Relaxed structures from a DFT study of randomly placed Ge atoms on Si sites in MoSi2 (I4/mmm); 12.2 per 100 lattice sites, or 18% of the Si sites

They can include metastable forms, forms that only their symmetry keeps from distorting, and reference structures, such as a clean host or a free molecule. Many lattices were held, and may come from another functional. Learned potentials proposed many of the starting structures, and made any amorphous part.

A periodic cell (23 Ge, 63 Mo and 103 Si atoms), relaxed in PBEsol with the lattice free:
189
Lattice="-11.2369 4.8167 3.9419 6.4229 9.6362 7.8852 1.6056 8.0303 -11.828" pbc="T T T"
Ge 1.607 8.026 -9.194
Ge -4.818 11.243 -9.197
Si -1.634 11.219 -9.181
Si 1.614 11.203 -9.143
Mo -0.003 6.418 -7.851
Mo -3.228 9.623 -7.869
Mo 0.012 9.646 -7.866
Mo -6.424 12.86 -7.873
Mo 0.005 12.858 -7.865
Mo 3.205 12.856 -7.855
Si -1.608 8.029 -6.555
Si 1.615 8.029 -6.563
Si -7.979 11.248 -6.616
Si -4.816 11.243 -6.563
Ge -1.607 11.243 -6.561
Si 1.603 11.245 -6.575
Si 3.205 12.845 -5.266
Si 3.231 16.033 -5.257
Si -3.207 6.43 -5.237
Si -0.001 6.425 -5.242
Si -6.421 9.639 -5.237
Si -3.236 9.616 -5.243
Si 0.021 9.616 -5.226
Si 3.214 9.635 -5.244
Si -6.418 12.855 -5.232
Si -3.229 12.864 -5.223
Si 0.017 12.865 -5.233
Ge -6.397 16.044 -5.245
Si -0.027 16.037 -5.235
Si -3.212 16.057 -5.242
Mo -1.618 4.832 -3.972
Mo 1.595 11.228 -3.953
Mo 1.582 14.456 -3.983
Mo 4.829 14.459 -3.974
Mo -4.831 8.027 -3.948
Mo -1.596 8.024 -3.947
Mo 1.613 8.03 -3.944
Mo -7.997 11.246 -3.92
Mo -1.602 11.247 -3.927
Mo -4.825 11.252 -3.95
Mo -4.8 14.442 -3.931
Mo -8.018 14.45 -3.918
Mo -1.61 14.451 -3.944
Mo 1.59 17.675 -3.927
Si 0.023 6.443 -2.665
Si -3.239 6.455 -2.657
Si 3.209 9.633 -2.658
Si -0.021 12.821 -2.665
Si 6.41 16.04 -2.697
Si -0.023 16.086 -2.66
Ge 0.02 3.202 -2.632
Si -9.62 9.645 -2.621
Si -6.418 9.64 -2.641
Ge -3.213 9.64 -2.621
Si -0.008 9.634 -2.647
Si -3.211 12.838 -2.641
Ge 3.23 12.832 -2.646
Si -6.416 12.852 -2.639
Si -6.42 16.056 -2.624
Si -3.209 16.055 -2.648
Ge 3.205 16.062 -2.65
Si -4.822 4.821 -1.296
Ge -1.632 4.84 -1.324
Si 1.634 4.842 -1.311
Si -8.017 8.034 -1.295
Si -4.842 8.017 -1.281
Si -1.59 8.012 -1.289
Si 1.612 8.033 -1.329
Si -8.016 11.245 -1.299
Si 1.584 11.219 -1.301
Si 4.82 11.188 -1.302
Si -4.838 11.261 -1.287
Si -1.59 11.256 -1.29
Si -4.81 14.449 -1.306
Si -1.607 14.45 -1.327
Ge 1.563 14.451 -1.298
Si -4.807 17.666 -1.331
Si -1.612 17.666 -1.303
Si 1.586 17.686 -1.281
Ge 4.843 17.687 -1.295
Si -1.604 20.874 -1.305
Si 4.834 14.479 -1.245
Mo -3.235 3.197 0.003
Mo 0.016 3.185 0.016
Mo -6.413 6.433 0.014
Mo -0.002 6.443 -0.029
Mo -3.237 6.452 0
Mo -6.417 9.637 -0.002
Mo -3.218 9.632 0.023
Mo -0.015 9.641 -0.01
Mo 3.214 9.628 -0.048
Mo -9.612 9.653 -0.009
Mo -6.417 12.846 -0.002
Mo -3.223 12.832 -0.015
Mo -0.006 12.824 -0.024
Mo 3.206 12.852 0.017
Mo 6.429 12.855 0.019
Mo -6.417 16.033 -0.028
Mo -3.21 16.062 -0.03
Mo -0.004 16.082 -0.002
Mo 3.209 16.065 0.044
Mo -3.193 19.28 -0.035
Mo -0.011 19.262 0.012
Si -1.599 1.65 1.273
Si -8.043 4.836 1.304
Si -4.798 4.842 1.286
Ge -1.606 4.818 1.333
Ge 1.588 4.838 1.305
Si -8.021 8.032 1.296
Si -4.82 8.037 1.304
Si -1.615 8.03 1.297
Ge 1.589 8.007 1.298
Si -8.012 11.247 1.292
Si -4.816 11.235 1.295
Si -1.636 11.218 1.283
Si 1.612 11.235 1.263
Ge 4.821 11.281 1.3
Si -4.805 14.448 1.283
Ge -1.622 14.467 1.294
Si 1.627 14.482 1.312
Si 4.812 14.459 1.314
Ge -4.828 17.649 1.294
Si -1.587 17.647 1.284
Si 1.599 17.664 1.304
Si -6.418 6.429 2.638
Si -6.42 9.631 2.634
Si -3.216 9.628 2.644
Si -0.023 9.653 2.636
Si -6.413 12.847 2.624
Si -3.227 12.828 2.641
Ge 0.011 12.831 2.636
Si 6.444 12.882 2.644
Ge -3.18 19.296 2.638
Si -9.607 6.41 2.653
Si -3.235 6.448 2.66
Si -0.026 6.443 2.696
Si 3.253 6.418 2.675
Ge 3.222 9.627 2.65
Si 3.189 12.871 2.659
Si -3.207 16.063 2.667
Si 0.016 16.076 2.657
Mo -4.816 4.838 3.941
Mo -8.009 8.024 3.908
Mo -4.819 8.034 3.947
Mo -1.625 8.023 3.935
Mo -7.998 11.24 3.917
Mo -4.814 11.235 3.935
Mo -1.63 11.236 3.939
Mo 1.615 11.242 3.948
Mo -4.8 14.438 3.906
Mo -1.613 14.461 3.949
Mo 1.607 8.007 3.964
Mo 4.811 11.253 3.977
Mo 1.61 14.468 3.959
Mo -1.589 17.66 3.952
Si -9.627 6.425 5.217
Si -6.398 6.405 5.226
Si -3.216 6.417 5.244
Si 3.216 6.418 5.244
Si -3.213 9.633 5.241
Si -6.398 9.652 5.222
Si -6.413 12.809 5.203
Si -3.206 12.808 5.211
Si 3.196 12.83 5.23
Si -3.202 16.1 5.223
Si 0.013 16.076 5.235
Si -0.003 6.424 5.251
Ge -0.005 9.631 5.261
Si 3.214 9.632 5.263
Si 0.021 12.824 5.25
Si 4.827 8.026 6.569
Si -4.811 11.238 6.59
Si 4.802 11.226 6.593
Si -1.624 11.259 6.599
Si 1.623 11.255 6.594
Ge -4.792 14.435 6.583
Ge -1.602 14.453 6.571
Mo -6.404 9.64 7.889
Mo -3.215 9.631 7.876
Mo 3.223 9.643 7.853
Mo -6.411 12.825 7.899
Mo -3.206 12.824 7.909
Mo 0.009 12.837 7.871
Mo -3.193 16.072 7.89
Si -4.809 11.239 9.185
Si -1.625 11.217 9.176
Si 1.596 11.232 9.158
Si -4.812 14.461 9.205
Mo -4.811 14.449 11.805

A periodic cell (23 Ge, 63 Mo and 103 Si atoms), relaxed in PBEsol with the lattice free:
189
Lattice="-11.2396 4.8181 3.9418 6.4227 9.6346 7.8852 -1.6067 8.0292 -11.8275" pbc="T T T"
Si -1.628 8.047 -9.165
Si -8.032 11.246 -9.183
Si -4.833 11.209 -9.172
Si -1.575 11.217 -9.173
Mo -0.014 9.62 -7.892
Mo -6.441 9.656 -7.879
Mo -3.189 9.657 -7.881
Mo -3.211 12.841 -7.872
Si -1.628 8.009 -6.589
Si -8.051 11.224 -6.595
Si -4.795 11.216 -6.593
Si -1.622 11.265 -6.593
Ge -4.817 8.03 -6.545
Ge -11.245 11.238 -6.548
Ge 0 9.635 -5.254
Ge -6.419 12.841 -5.256
Ge -9.643 16.057 -5.252
Si -3.193 6.397 -5.223
Si -0.027 6.447 -5.221
Si -9.615 9.609 -5.241
Si -6.445 9.654 -5.223
Si -3.185 9.651 -5.219
Si -3.217 12.844 -5.24
Si 0.003 12.847 -5.241
Si -9.624 12.863 -5.222
Si 3.2 16.058 -5.243
Mo -1.603 14.426 -3.951
Mo 1.609 14.444 -3.951
Mo -1.605 4.812 -3.937
Mo -8.02 8.016 -3.948
Mo -4.813 8.029 -3.916
Mo -1.617 8.024 -3.927
Mo -11.254 11.249 -3.918
Mo -8.032 11.236 -3.94
Mo -4.807 11.223 -3.933
Mo -1.61 11.245 -3.93
Mo 1.613 11.249 -3.928
Mo -8.053 14.429 -3.914
Mo -4.793 14.43 -3.943
Si -6.431 6.441 -2.657
Si -3.192 6.447 -2.651
Si -3.206 12.802 -2.664
Si 0.003 12.807 -2.664
Si -3.191 16.08 -2.665
Si -0.022 16.081 -2.667
Si 3.248 16.055 -2.666
Si 0.005 3.212 -2.641
Si -0.005 6.426 -2.638
Ge -9.641 9.637 -2.619
Si -6.421 9.632 -2.643
Si -3.213 9.633 -2.634
Si -0.002 9.636 -2.618
Si -9.625 12.816 -2.647
Si -6.441 12.83 -2.631
Si 3.228 12.82 -2.638
Si -9.613 16.079 -2.632
Ge -6.46 16.059 -2.625
Ge -4.812 4.818 -1.325
Si -1.607 4.815 -1.32
Si -11.258 8.013 -1.283
Si -8.008 8.009 -1.313
Si -4.816 8.03 -1.308
Si -1.605 8.036 -1.298
Si 1.6 8.038 -1.3
Si -4.82 11.236 -1.315
Si -1.604 11.24 -1.29
Si 1.609 11.24 -1.289
Si -8.013 11.253 -1.28
Si -8.054 14.424 -1.271
Ge -4.793 14.435 -1.289
Ge -1.603 14.447 -1.306
Ge 1.602 14.451 -1.306
Si -8.051 17.689 -1.272
Ge -4.8 17.683 -1.292
Si -1.602 17.669 -1.283
Ge 1.609 17.666 -1.323
Mo -0.024 0.017 -0.005
Mo -3.206 3.188 -0.006
Mo 0.012 3.205 -0.013
Mo -9.651 6.408 -0.018
Mo -6.421 6.422 -0.03
Mo -3.205 6.439 -0.006
Mo 0.001 6.437 -0.012
Mo -9.655 9.65 0.015
Mo -6.425 9.636 -0.042
Mo -3.195 9.629 -0.011
Mo 0 9.637 0.002
Mo 3.205 9.636 -0.016
Mo -9.636 12.837 0.016
Mo -6.445 12.845 0.011
Mo -3.193 12.834 0.018
Mo 0.001 12.824 0.023
Mo 3.219 12.83 0.023
Mo 3.24 16.045 0.015
Mo -3.202 16.069 0.041
Mo -0.018 16.059 0.026
Mo -6.456 19.257 0.014
Mo -3.182 19.263 0.015
Mo -6.442 16.053 0.05
Si -1.584 1.631 1.285
Si -8.029 4.819 1.262
Si -4.785 4.788 1.296
Ge -1.603 4.815 1.312
Si 1.582 4.837 1.287
Ge -8.075 8.028 1.289
Si -4.78 8.037 1.257
Si -1.602 8.03 1.292
Si 1.584 8.017 1.282
Si -1.603 11.24 1.302
Si -8.054 11.26 1.292
Ge -4.797 11.262 1.307
Si 1.582 11.262 1.292
Si 4.823 14.448 1.307
Si -8.033 14.457 1.309
Si -4.817 14.456 1.329
Si -1.604 14.453 1.323
Si 1.606 14.453 1.321
Si -4.821 17.66 1.329
Si -1.599 17.659 1.308
Ge -6.401 6.412 2.623
Si -3.229 6.445 2.641
Si 3.197 6.436 2.642
Ge -6.427 9.634 2.643
Si -3.185 9.616 2.646
Si 0.003 9.637 2.634
Ge 3.206 9.637 2.623
Si 3.211 12.848 2.642
Si 0.002 12.853 2.643
Si -9.655 6.399 2.653
Si 0.014 6.448 2.651
Si -9.659 9.662 2.655
Si -6.451 12.871 2.658
Si -3.187 12.872 2.661
Si -0.017 16.037 2.661
Si -6.426 16.052 2.653
Si -3.21 16.06 2.651
Si -6.448 19.244 2.668
Mo -8.022 4.823 3.947
Mo -4.799 4.801 3.923
Mo -4.794 8.035 3.932
Mo -1.598 8.032 3.912
Mo 1.592 8.025 3.926
Mo -1.605 11.244 3.935
Mo 1.596 11.256 3.949
Mo 4.827 11.251 3.946
Mo 1.609 14.449 3.92
Mo -4.818 14.45 3.949
Mo -4.825 17.654 3.941
Mo 1.594 4.825 3.95
Mo -8.056 8.032 3.958
Mo -8.045 11.258 3.951
Mo -4.806 11.259 3.968
Mo -1.605 14.45 3.952
Si -9.654 6.397 5.23
Si -6.446 6.405 5.218
Si -3.184 6.399 5.197
Si -0.001 6.379 5.219
Si 3.225 6.41 5.228
Si -6.43 9.685 5.241
Si -3.21 9.682 5.215
Si 0.002 9.68 5.21
Si 3.232 9.66 5.245
Si -6.404 12.829 5.232
Si -0.017 12.829 5.228
Si 3.233 12.825 5.225
Si -3.213 12.851 5.245
Si -6.406 16.074 5.23
Si -3.214 16.057 5.242
Ge -4.809 8.026 6.555
Ge -1.603 8.032 6.56
Ge 1.605 8.028 6.559
Si -4.812 11.249 6.585
Si 1.613 11.247 6.581
Si 4.824 11.244 6.583
Si -1.612 11.25 6.58
Si -4.819 14.448 6.579
Si -1.606 14.454 6.576
Mo 3.223 9.648 7.866
Mo -6.438 9.669 7.888
Mo -3.2 9.673 7.87
Mo 0.005 9.662 7.894
Mo -6.419 12.844 7.89
Mo -0.01 12.843 7.885
Mo -3.214 12.85 7.857
Si -4.858 11.242 9.159
Si -1.562 11.246 9.159
Si 1.584 11.262 9.17
Si -4.842 14.468 9.164
Ge -3.218 12.838 10.498

A periodic cell (23 Ge, 63 Mo and 103 Si atoms), relaxed in PBEsol with the lattice free:
189
Lattice="-4.8178 -4.8181 11.8313 -9.6299 9.633 0.0011 -6.4234 -9.6373 -7.8879" pbc="T T T"
Mo -6.427 -9.636 -7.851
Mo -12.827 -3.202 -7.839
Si -8.046 -8.051 -6.594
Si -11.235 -4.817 -6.573
Si -14.447 -1.609 -6.571
Ge -6.425 -6.428 -5.258
Si -9.612 -6.406 -5.224
Si -12.841 -3.213 -5.238
Si -9.635 -3.212 -5.241
Si -16.056 -0.007 -5.234
Si -12.846 -0.011 -5.243
Mo -11.253 -1.627 -3.956
Mo -8.018 -1.624 -3.963
Mo -11.242 1.572 -3.975
Mo -11.236 -8.031 -3.936
Mo -8.038 -8.041 -3.928
Mo -14.448 -4.811 -3.937
Mo -11.239 -4.822 -3.94
Mo -8.039 -4.807 -3.939
Mo -4.845 -4.796 -3.93
Mo -17.652 -1.613 -3.939
Mo -14.453 -1.616 -3.94
Mo -14.463 1.566 -3.933
Si -12.857 -6.402 -2.653
Si -9.613 -6.406 -2.654
Si -6.422 -3.213 -2.654
Si -12.866 -0.027 -2.66
Ge -9.632 -0.045 -2.655
Si -6.404 -0.02 -2.66
Si -9.657 3.224 -2.669
Si -9.615 -9.659 -2.64
Si -6.422 -6.426 -2.626
Si -16.048 -3.211 -2.641
Si -12.846 -3.216 -2.646
Si -9.637 -3.215 -2.649
Si -3.214 -3.218 -2.622
Si -16.056 -0.009 -2.642
Ge -12.872 3.227 -2.621
Ge -11.239 -8.033 -1.313
Si -8.033 -8.034 -1.302
Si -14.447 -4.81 -1.296
Si -11.236 -4.822 -1.31
Si -8.03 -4.814 -1.317
Si -4.843 -4.793 -1.289
Si -17.651 -1.611 -1.293
Si -14.453 -1.613 -1.301
Si -11.264 -1.634 -1.29
Si -8.003 -1.634 -1.315
Si -4.814 -1.609 -1.322
Si -1.633 -1.624 -1.278
Si -14.47 1.574 -1.286
Ge -11.242 1.598 -1.29
Ge -8.009 1.626 -1.301
Si -4.813 1.602 -1.313
Si -11.217 4.837 -1.273
Ge -8.039 4.801 -1.291
Mo -9.624 -9.647 0.011
Mo -16.024 -6.4 0.002
Mo -12.854 -6.414 0.011
Mo -9.625 -6.416 -0.02
Mo -6.423 -6.431 -0.006
Mo -19.241 -3.194 0.004
Mo -16.048 -3.212 0.002
Mo -12.85 -3.216 -0.005
Mo -9.647 -3.226 -0.037
Mo -6.422 -3.232 -0.04
Mo -3.204 -3.223 0.001
Mo -16.056 -0.011 -0.006
Mo -12.862 -0.019 0.003
Mo -9.648 -0.015 0.03
Mo -6.416 -0.002 -0.023
Mo -3.187 0 -0.018
Mo -12.856 3.217 0.032
Mo -9.643 3.221 0.041
Mo -6.403 3.227 0.021
Mo -9.638 6.438 0.025
Si -8.013 -4.84 1.244
Si -11.241 -11.245 1.301
Si -11.264 -8.056 1.304
Si -8.011 -8.054 1.277
Si -14.45 -8.033 1.308
Si -17.66 -4.821 1.308
Si -14.447 -4.816 1.301
Si -11.283 -4.822 1.265
Si -4.794 -4.84 1.286
Si -17.657 -1.61 1.297
Si -14.449 -1.612 1.294
Si -11.259 -1.591 1.285
Ge -8.027 -1.576 1.294
Ge -4.797 -1.586 1.307
Si -1.602 -1.605 1.308
Si -14.449 1.603 1.296
Si -11.242 1.607 1.32
Si -8.024 1.606 1.323
Ge -4.809 1.608 1.32
Si -11.233 4.815 1.311
Si -8.022 4.824 1.331
Si -12.849 -9.644 2.645
Si -9.637 -9.641 2.627
Si -12.85 -6.428 2.645
Ge -9.639 -6.428 2.621
Si -6.423 -6.426 2.629
Si -16.055 -3.216 2.632
Si -12.848 -3.213 2.637
Ge -9.654 -3.239 2.636
Ge -6.421 -3.247 2.646
Si -16.052 -0.009 2.617
Si -12.85 -0.004 2.627
Si -9.66 0.018 2.638
Si -12.839 3.209 2.618
Si -9.629 3.215 2.647
Si -9.629 6.426 2.649
Si -16.026 -6.401 2.664
Si -19.246 -3.192 2.652
Si -3.189 -3.231 2.66
Si -6.432 0.021 2.697
Si -3.172 0 2.682
Si -6.432 3.232 2.661
Mo -14.435 -11.232 3.948
Mo -11.241 -11.247 3.918
Mo -14.45 -8.027 3.946
Mo -11.256 -8.042 3.946
Mo -8.022 -8.044 3.913
Mo -17.659 -4.824 3.942
Mo -14.448 -4.822 3.939
Mo -4.812 -4.817 3.918
Mo -17.66 -1.613 3.913
Mo -14.453 -1.616 3.905
Mo -11.258 -1.615 3.937
Mo -14.457 1.594 3.903
Mo -11.233 1.607 3.903
Mo -8.015 1.621 3.945
Mo -11.214 4.834 3.941
Mo -11.266 -4.827 3.957
Mo -8.026 -4.832 3.973
Mo -8.019 -1.606 3.974
Mo -4.803 -1.598 3.983
Si -12.865 -9.613 5.232
Si -9.659 -9.617 5.19
Si -12.847 -6.431 5.243
Si -9.662 -6.406 5.248
Si -6.441 -6.409 5.196
Si -19.27 -3.26 5.22
Si -16.056 -3.259 5.209
Si -12.825 -3.237 5.225
Si -3.187 -3.189 5.238
Si -16.054 -0.005 5.169
Si -12.823 -0.021 5.191
Ge -12.823 3.233 5.225
Si -9.606 3.236 5.233
Si -16.056 -6.432 5.251
Si -9.636 -3.215 5.267
Si -6.446 -3.187 5.26
Ge -9.609 -0.023 5.256
Si -6.438 -0.023 5.251
Si -11.242 -8.032 6.585
Ge -8.032 -8.031 6.573
Si -14.448 -4.821 6.561
Si -11.244 -4.822 6.589
Si -8.031 -4.823 6.597
Ge -4.836 -4.795 6.578
Ge -17.665 -1.611 6.554
Ge -14.453 -1.613 6.559
Si -11.262 -1.63 6.598
Si -8.013 -1.629 6.616
Si -4.814 -1.606 6.601
Ge -14.462 1.588 6.586
Ge -11.229 1.606 6.587
Si -8.003 1.628 6.61
Si -11.21 4.842 6.612
Mo -9.646 -6.415 7.892
Mo -6.448 -6.42 7.91
Mo -12.825 -3.222 7.864
Mo -9.632 -3.216 7.889
Mo -6.444 -3.19 7.9
Mo -16.049 0.007 7.923
Mo -12.836 -0.024 7.884
Mo -9.602 -0.019 7.919
Mo -6.432 -0.009 7.903
Mo -12.83 3.226 7.931
Si -8.026 -4.819 9.19
Ge -4.82 -4.812 9.234
Si -11.191 -1.601 9.166
Si -8.027 -1.605 9.201
Si -14.464 1.635 9.204
Ge -11.208 1.623 9.227
Si -6.445 -3.188 10.547
Si -9.606 -0.018 10.563
Si -12.841 3.209 10.578
